Relaxed structures from a DFT study of CF2 adsorbed on bare monoclinic ZrO2(-111)

They can include metastable forms and reference structures, such as a clean host or a free molecule. Learned potentials proposed many of the starting structures, and made any amorphous part.

A slab (CF2O72Zr36), relaxed in r2SCAN+rVV10 with the first 36 atoms held:
111
Lattice="11.9703 0 0 -4.9808 11.1149 0 0 0 26" pbc="T T F"
O 8.003 3.232 5
O 2.352 6.937 5
O -3.298 10.642 5
O 10.682 0.442 5.446
O 5.032 4.147 5.446
O -0.619 7.852 5.446
O 4.436 0.532 5.537
O -1.214 4.237 5.537
O 5.106 7.942 5.537
O 8.232 0.659 5.926
Zr 9.528 2.347 5.899
O 2.582 4.364 5.926
Zr 3.877 6.052 5.899
O -3.069 8.069 5.926
Zr -1.773 9.757 5.899
O 1.8 2.027 6.142
O 8.12 5.732 6.142
O 2.47 9.437 6.142
Zr 3.832 2.599 6.155
Zr -1.819 6.304 6.155
Zr 4.501 10.009 6.155
Zr 6.307 0.128 6.431
Zr 0.589 0.353 6.428
Zr 0.657 3.833 6.431
Zr 6.909 4.058 6.428
Zr 6.976 7.538 6.431
Zr 1.258 7.763 6.428
O 5.876 2.143 6.948
O 0.226 5.848 6.948
O 6.546 9.553 6.948
O -0.562 2.257 7.149
O 5.758 5.962 7.149
O 0.108 9.667 7.149
O 8.593 3.098 7.498
O 2.943 6.803 7.498
O -2.708 10.508 7.498
O 3.766 2.958 8.144
O -1.879 6.653 8.135
O 4.451 10.375 8.134
O 6.693 0.211 8.509
O 1.052 3.921 8.519
O 7.355 7.622 8.506
O 0.252 0.316 8.743
O 6.561 4.011 8.732
O 0.909 7.702 8.748
Zr 5.531 2.071 9.047
Zr 6.208 9.479 9.044
Zr -0.102 5.766 9.056
O 4.255 0.462 9.202
O -1.403 4.178 9.197
O 4.913 7.888 9.211
Zr -0.27 2.3 9.293
Zr 6.039 5.997 9.284
Zr 0.39 9.694 9.286
Zr 8.615 3.612 9.511
Zr 2.959 7.298 9.534
Zr -2.68 11.026 9.518
O 9.745 1.724 9.616
O 4.088 5.432 9.602
O -1.569 9.127 9.586
Zr 8.447 0.13 9.741
Zr -2.855 7.534 9.743
Zr 2.819 3.838 9.807
O 1.786 1.91 10.118
O 8.085 5.595 10.078
O 2.457 9.3 10.061
O 7.297 1.984 10.29
O 1.629 5.669 10.341
O -4.013 9.384 10.286
O 4.571 2.917 10.659
O -1.11 6.65 10.659
O 5.235 10.349 10.667
O -0.248 2.837 11.307
O 6.052 6.52 11.308
O 0.41 10.151 11.317
O -2.375 11.008 11.624
O 8.888 3.639 11.654
O 3.233 7.342 11.678
O 8.111 0.059 11.838
O 2.588 3.818 11.946
O -3.206 7.471 11.855
Zr 1.425 1.87 12.397
Zr 7.695 2.056 12.365
Zr 7.709 5.543 12.383
Zr 2.118 9.238 12.36
Zr -3.602 9.494 12.353
Zr 1.938 5.799 12.47
O 0.237 0.21 12.59
Zr -1.196 6.997 12.64
Zr 5.183 10.778 12.634
Zr 4.568 3.071 12.714
O 6.532 3.833 12.726
O 0.845 7.575 12.657
O 0.026 5.244 12.813
O 5.796 1.423 12.885
Zr -1.22 3.558 12.897
Zr 5.19 7.42 12.887
O 6.463 9.039 12.945
Zr -0.533 10.847 12.935
O 9.551 1.665 13.265
O -1.76 9.058 13.293
O 4.001 9.233 13.333
O 3.303 1.59 13.372
O -2.392 5.459 13.364
O 3.843 5.9 13.623
O 0.293 2.661 13.797
O 6.649 6.427 13.788
O 1.027 10.009 13.814
C 3.816 4.727 14.312
F 2.271 4.651 14.466
F 4.215 4.923 15.576

A slab (CF2O72Zr36), relaxed in r2SCAN+rVV10 with the first 36 atoms held:
111
Lattice="11.9703 0 0 -4.9808 11.1149 0 0 0 26" pbc="T T F"
O 8.003 3.232 5
O 2.352 6.937 5
O -3.298 10.642 5
O 10.682 0.442 5.446
O 5.032 4.147 5.446
O -0.619 7.852 5.446
O 4.436 0.532 5.537
O -1.214 4.237 5.537
O 5.106 7.942 5.537
O 8.232 0.659 5.926
Zr 9.528 2.347 5.899
O 2.582 4.364 5.926
Zr 3.877 6.052 5.899
O -3.069 8.069 5.926
Zr -1.773 9.757 5.899
O 1.8 2.027 6.142
O 8.12 5.732 6.142
O 2.47 9.437 6.142
Zr 3.832 2.599 6.155
Zr -1.819 6.304 6.155
Zr 4.501 10.009 6.155
Zr 6.307 0.128 6.431
Zr 0.589 0.353 6.428
Zr 0.657 3.833 6.431
Zr 6.909 4.058 6.428
Zr 6.976 7.538 6.431
Zr 1.258 7.763 6.428
O 5.876 2.143 6.948
O 0.226 5.848 6.948
O 6.546 9.553 6.948
O -0.562 2.257 7.149
O 5.758 5.962 7.149
O 0.108 9.667 7.149
O 8.593 3.098 7.498
O 2.943 6.803 7.498
O -2.708 10.508 7.498
O 3.769 2.936 8.14
O -1.877 6.655 8.139
O 4.445 10.361 8.137
O 6.689 0.211 8.518
O 1.041 3.921 8.51
O 7.363 7.623 8.511
O 0.24 0.301 8.736
O 6.559 4.005 8.734
O 0.914 7.715 8.741
Zr 6.21 9.478 9.049
Zr 5.542 2.068 9.053
Zr -0.112 5.776 9.052
O -1.399 4.179 9.213
O 4.926 7.878 9.212
O 4.259 0.469 9.264
Zr -0.276 2.291 9.288
Zr 6.045 5.992 9.29
Zr 0.388 9.7 9.324
Zr 8.616 3.606 9.518
Zr 2.97 7.298 9.497
Zr -2.689 11.013 9.519
O 9.74 1.722 9.595
O 4.083 5.426 9.584
O -1.573 9.134 9.59
Zr 8.455 0.133 9.755
Zr 2.795 3.83 9.759
Zr -2.852 7.533 9.759
O 1.774 1.89 10.069
O 8.097 5.589 10.067
O 2.479 9.291 10.066
O 7.299 1.978 10.297
O 1.645 5.685 10.297
O -4.005 9.389 10.298
O 4.571 2.971 10.662
O -1.077 6.668 10.671
O 5.24 10.36 10.667
O -0.269 2.788 11.312
O 6.048 6.465 11.318
O 0.427 10.077 11.358
O 3.232 7.352 11.648
O 8.888 3.632 11.662
O -2.422 11.057 11.675
O -3.211 7.439 11.848
O 8.106 0.032 11.85
O 2.453 3.759 11.85
Zr 2.153 9.175 12.29
Zr 1.405 1.843 12.379
Zr 7.675 2.048 12.384
Zr 7.751 5.528 12.382
Zr 2.021 5.762 12.384
Zr -3.626 9.457 12.377
Zr 4.505 3.3 12.648
O 0.211 0.158 12.672
O 6.542 3.847 12.704
Zr -1.148 7.011 12.659
O 0.908 7.579 12.731
Zr 5.178 10.702 12.654
O 5.734 1.499 12.817
Zr -1.202 3.552 12.912
O 0.101 5.231 12.858
Zr 5.14 7.238 12.923
O 6.429 8.93 12.88
Zr -0.603 11.014 12.918
O -1.745 9.035 13.206
O 9.547 1.647 13.262
O 3.289 1.779 13.338
O 3.899 5.368 13.261
O 3.99 9.133 13.331
O -2.343 5.453 13.356
O 0.32 2.668 13.807
O 6.664 6.363 13.811
O 1.219 10.093 13.901
C 0.298 10.387 14.878
F 0.019 9.252 15.597
F 5.856 0.132 15.781

A slab (CF2O72Zr36), relaxed in r2SCAN+rVV10 with the first 36 atoms held:
111
Lattice="11.9703 0 0 -4.9808 11.1149 0 0 0 26" pbc="T T F"
O 8.003 3.232 5
O 2.352 6.937 5
O -3.298 10.642 5
O 10.682 0.442 5.446
O 5.032 4.147 5.446
O -0.619 7.852 5.446
O 4.436 0.532 5.537
O -1.214 4.237 5.537
O 5.106 7.942 5.537
O 8.232 0.659 5.926
Zr 9.528 2.347 5.899
O 2.582 4.364 5.926
Zr 3.877 6.052 5.899
O -3.069 8.069 5.926
Zr -1.773 9.757 5.899
O 1.8 2.027 6.142
O 8.12 5.732 6.142
O 2.47 9.437 6.142
Zr 3.832 2.599 6.155
Zr -1.819 6.304 6.155
Zr 4.501 10.009 6.155
Zr 6.307 0.128 6.431
Zr 0.589 0.353 6.428
Zr 0.657 3.833 6.431
Zr 6.909 4.058 6.428
Zr 6.976 7.538 6.431
Zr 1.258 7.763 6.428
O 5.876 2.143 6.948
O 0.226 5.848 6.948
O 6.546 9.553 6.948
O -0.562 2.257 7.149
O 5.758 5.962 7.149
O 0.108 9.667 7.149
O 8.593 3.098 7.498
O 2.943 6.803 7.498
O -2.708 10.508 7.498
O 3.766 2.96 8.142
O -1.875 6.655 8.129
O 4.452 10.388 8.136
O 6.697 0.221 8.509
O 1.044 3.909 8.524
O 7.363 7.636 8.504
O 0.254 0.326 8.732
O 6.554 4.01 8.734
O 0.903 7.713 8.745
Zr 5.534 2.074 9.043
Zr 6.206 9.483 9.044
Zr -0.088 5.774 9.059
O 4.252 0.466 9.179
O -1.388 4.163 9.239
O 4.919 7.894 9.18
Zr -0.287 2.302 9.32
Zr 6.035 6.017 9.298
Zr 0.408 9.703 9.305
Zr 8.601 3.618 9.501
Zr 2.955 7.314 9.524
Zr -2.669 11.001 9.48
O 9.743 1.739 9.63
O 4.098 5.426 9.592
O -1.545 9.126 9.631
Zr -2.86 7.53 9.735
Zr 8.444 0.126 9.761
Zr 2.804 3.871 9.782
O 1.796 1.883 10.089
O 8.074 5.609 10.055
O 2.468 9.309 10.057
O 7.299 1.986 10.294
O 1.656 5.679 10.303
O -4 9.413 10.284
O -1.167 6.564 10.639
O 4.557 2.929 10.667
O 5.265 10.39 10.657
O 6.057 6.569 11.318
O 0.483 10.31 11.3
O -0.195 2.765 11.435
O 8.897 3.672 11.632
O 3.313 7.345 11.606
O -2.372 11.067 11.628
O -3.189 7.498 11.835
O 8.13 0.049 11.862
O 2.445 3.752 11.901
Zr 1.608 1.754 12.237
O 0.79 7.623 12.234
Zr 7.696 2.053 12.373
Zr 7.689 5.608 12.371
Zr 2.138 9.196 12.403
Zr -3.621 9.485 12.366
Zr 2.071 5.832 12.484
Zr 4.561 3.305 12.644
O 6.575 3.874 12.615
Zr -1.139 7.066 12.592
Zr 5.215 10.746 12.63
O 0.282 0.244 12.724
Zr -1.334 3.705 12.805
O 0.122 5.247 12.941
O 6.457 8.984 12.873
Zr -0.453 10.947 12.917
O 5.836 1.525 12.988
Zr 5.057 7.267 12.957
O 4.086 5.267 13.117
O 9.593 1.717 13.227
O -1.73 9.084 13.237
O 3.37 1.703 13.319
O -2.369 5.502 13.302
O 4.044 9.22 13.318
O 6.644 6.411 13.816
O 1.01 9.979 13.817
F 2.574 7.098 14.044
O 0.898 2.459 14.299
C -0.159 2.959 14.677
F -0.329 2.932 16.006
